Relaxed structures: Pm-3m PbTiO3(100) on Pm-3m BaSnO3(100)

1 cell of PbTiO3(100) on 1 of BaSnO3(100), with [001] along [010]; the film is strained by +4.9% and +4.9% in the plane and −3.1% along its normal. The learned potential PET-MAD placed the film on the substrate, for up to three pairs of terminations. DFT then relaxed up to 6 Å on each side of the interface, with the rest of the substrate held and the rest of the film rigid, and the same atoms of each slab alone.

The interface (5 Ba, 30 O, 5 Pb, 5 Sn and 5 Ti atoms), relaxed in r2SCAN+rVV10:
50
Lattice="4.1233 0 0 0 4.1233 0 0 0 51.2" pbc="T T F"
Sn 2.06 2.06 6.842
O 4.122 2.059 6.824
O 2.064 4.122 6.824
Ba 4.122 4.12 8.815
O 2.062 2.061 8.868
O 0.001 2.061 10.924
Sn 2.062 2.06 10.93
O 2.064 4.122 10.925
Ba 0 0 12.985
O 2.062 2.062 12.985
O 2.062 0 15.047
O 0 2.062 15.047
Sn 2.062 2.062 15.047
Ba 0 0 17.108
O 2.062 2.062 17.108
O 2.062 0 19.17
O 0 2.062 19.17
Sn 2.062 2.062 19.17
Ba 0 0 21.227
O 2.063 2.063 21.227
O 2.061 0.001 23.284
O 0.001 2.061 23.284
Sn 2.06 2.061 23.287
Ba 4.09 4.092 25.333
O 2.091 2.091 25.353
O 2.1 0.091 27.291
Ti 1.918 1.921 27.287
O 0.091 2.101 27.29
O 2.185 2.184 29.191
Pb 3.863 3.871 29.202
O 2.112 0.083 31.109
Ti 1.918 1.92 31.1
O 0.082 2.113 31.11
Pb 0.011 0.013 33
O 2.073 2.075 33
O 2.073 0.013 34.905
O 0.011 2.075 34.905
Ti 2.073 2.075 34.905
Pb 0.011 0.013 36.81
O 2.073 2.075 36.81
O 2.073 0.013 38.715
O 0.011 2.075 38.715
Ti 2.073 2.075 38.715
Pb 0.255 0.238 40.555
O 1.972 1.982 40.615
O 4.069 1.96 42.543
O 1.955 4.074 42.54
Ti 2.236 2.237 42.578
Pb 0.388 0.384 44.294
O 1.955 1.965 44.378

The strained slab of Pm-3m PbTiO3(100) alone (15 O, 5 Pb and 5 Ti atoms), relaxed in r2SCAN+rVV10:
25
Lattice="4.1233 0 0 0 4.1233 0 0 0 30.24" pbc="T T F"
O 0.143 2.042 6.577
O 2.15 4.05 6.577
Ti 1.94 2.249 6.69
Pb 3.944 0.238 8.303
O 2.19 2.005 8.461
O 0.109 2.075 10.399
Ti 1.931 2.26 10.418
O 2.12 4.085 10.397
Pb 0.033 0.037 12.29
O 2.094 2.099 12.29
O 2.094 0.037 14.195
O 0.033 2.099 14.195
Ti 2.094 2.099 14.195
Pb 0.033 0.037 16.099
O 2.094 2.099 16.099
O 2.094 0.037 18.004
O 0.033 2.099 18.004
Ti 2.094 2.099 18.004
Pb 0.277 0.262 19.844
O 1.994 2.006 19.905
O 4.091 1.984 21.833
O 1.977 4.098 21.829
Ti 2.257 2.261 21.868
Pb 0.409 0.408 23.583
O 1.976 1.989 23.668

The interface (5 Ba, 30 O, 5 Pb, 5 Sn and 5 Ti atoms), relaxed in r2SCAN+rVV10:
50
Lattice="4.1233 0 0 0 4.1233 0 0 0 51.2" pbc="T T F"
O 2.059 2.06 6.684
Ba 0.001 4.122 6.809
O 0 2.06 8.745
Sn 2.061 2.059 8.723
O 2.062 4.122 8.745
O 2.061 2.062 10.794
Ba 4.121 4.12 10.823
O 2.062 0 12.857
O 0 2.062 12.857
Sn 2.062 2.062 12.857
Ba 0 0 14.919
O 2.062 2.062 14.919
O 2.062 0 16.981
O 0 2.062 16.981
Sn 2.062 2.062 16.981
Ba 0 0 19.042
O 2.062 2.062 19.042
O 0 2.062 21.124
Sn 2.062 2.06 21.1
O 2.062 4.123 21.077
O 2.062 2.065 23.161
Ba 0.001 4.115 23.175
O 2.058 0.003 24.981
Sn 2.067 2.037 25.205
O 4.12 2.142 25.484
O 2.039 2.219 27.302
Ti 0.072 2.515 27.47
O 4.111 0.122 27.591
Pb 2.3 0.452 29.264
O 3.991 2.171 29.317
O 4.053 0.143 31.246
O 1.96 2.251 31.237
Ti 0.13 2.434 31.243
Pb 2.036 0.215 33.133
O 4.097 2.277 33.133
O 4.097 0.215 35.037
O 2.036 2.277 35.037
Ti 4.097 2.277 35.037
Pb 2.036 0.215 36.942
O 4.097 2.277 36.942
O 4.097 0.215 38.847
O 2.036 2.277 38.847
Ti 4.097 2.277 38.847
Pb 2.28 0.44 40.687
O 3.997 2.184 40.747
O 3.98 0.152 42.672
O 1.97 2.162 42.675
Ti 0.137 2.439 42.71
Pb 2.412 0.586 44.426
O 3.979 2.167 44.51

The interface (5 Ba, 30 O, 5 Pb, 5 Sn and 5 Ti atoms), relaxed in r2SCAN+rVV10:
50
Lattice="4.1233 0 0 0 4.1233 0 0 0 51.2" pbc="T T F"
O 2.059 2.06 6.754
Ba 0.001 4.122 6.878
O 0 2.06 8.814
Sn 2.061 2.059 8.793
O 2.062 4.122 8.815
O 2.061 2.062 10.864
Ba 4.121 4.12 10.893
O 2.062 0 12.927
O 0 2.062 12.927
Sn 2.062 2.062 12.927
Ba 0 0 14.989
O 2.062 2.062 14.989
O 2.062 0 17.05
O 0 2.062 17.05
Sn 2.062 2.062 17.05
Ba 0 0 19.112
O 2.062 2.062 19.112
O 2.067 0 21.172
O 0.002 2.059 21.17
Sn 2.063 2.062 21.17
Ba 0 0.001 23.235
O 2.063 2.063 23.228
O 0.007 2.006 25.275
Sn 2.047 2.076 25.28
O 2.134 4.121 25.294
Pb 3.862 0.212 27.308
O 2.194 1.96 27.316
O 0.095 1.998 29.215
Ti 1.904 2.218 29.203
O 2.147 4.045 29.211
Pb 3.912 0.199 31.132
O 2.168 1.974 31.105
O 0.014 2.059 33.014
Ti 2.076 2.059 33.014
O 2.076 4.12 33.014
O 2.076 2.059 34.919
Pb 0.014 4.12 34.919
O 0.014 2.059 36.823
Ti 2.076 2.059 36.823
O 2.076 4.12 36.823
O 2.076 2.059 38.728
Pb 0.014 4.12 38.728
O 2.121 0.058 40.615
Ti 1.905 1.917 40.6
O 0.1 2.047 40.604
O 2.184 2.049 42.559
Pb 3.856 0.088 42.729
Ti 1.897 2.213 44.334
O 0.114 2.046 44.451
O 2.115 4.046 44.451

The strained slab of Pm-3m PbTiO3(100) alone (15 O, 5 Pb and 5 Ti atoms), relaxed in r2SCAN+rVV10:
25
Lattice="4.1233 0 0 0 4.1233 0 0 0 30.24" pbc="T T F"
O 1.989 2.158 6.569
Pb 0.411 3.73 6.653
O 1.989 0.048 8.406
Ti 2.263 1.882 8.369
O 4.101 2.161 8.406
O 2.007 2.145 10.332
Pb 0.269 3.864 10.393
O 0.04 2.048 12.234
Ti 2.102 2.048 12.234
O 2.102 4.109 12.234
O 2.102 2.048 14.139
Pb 0.04 4.109 14.139
O 0.04 2.048 16.044
Ti 2.102 2.048 16.044
O 2.102 4.109 16.044
O 2.102 2.048 17.948
Pb 0.04 4.109 17.948
O 2.147 0.047 19.836
Ti 1.931 1.906 19.82
O 0.125 2.036 19.824
O 2.21 2.038 21.78
Pb 3.882 0.077 21.95
Ti 1.922 2.203 23.554
O 0.14 2.035 23.672
O 2.14 4.035 23.671
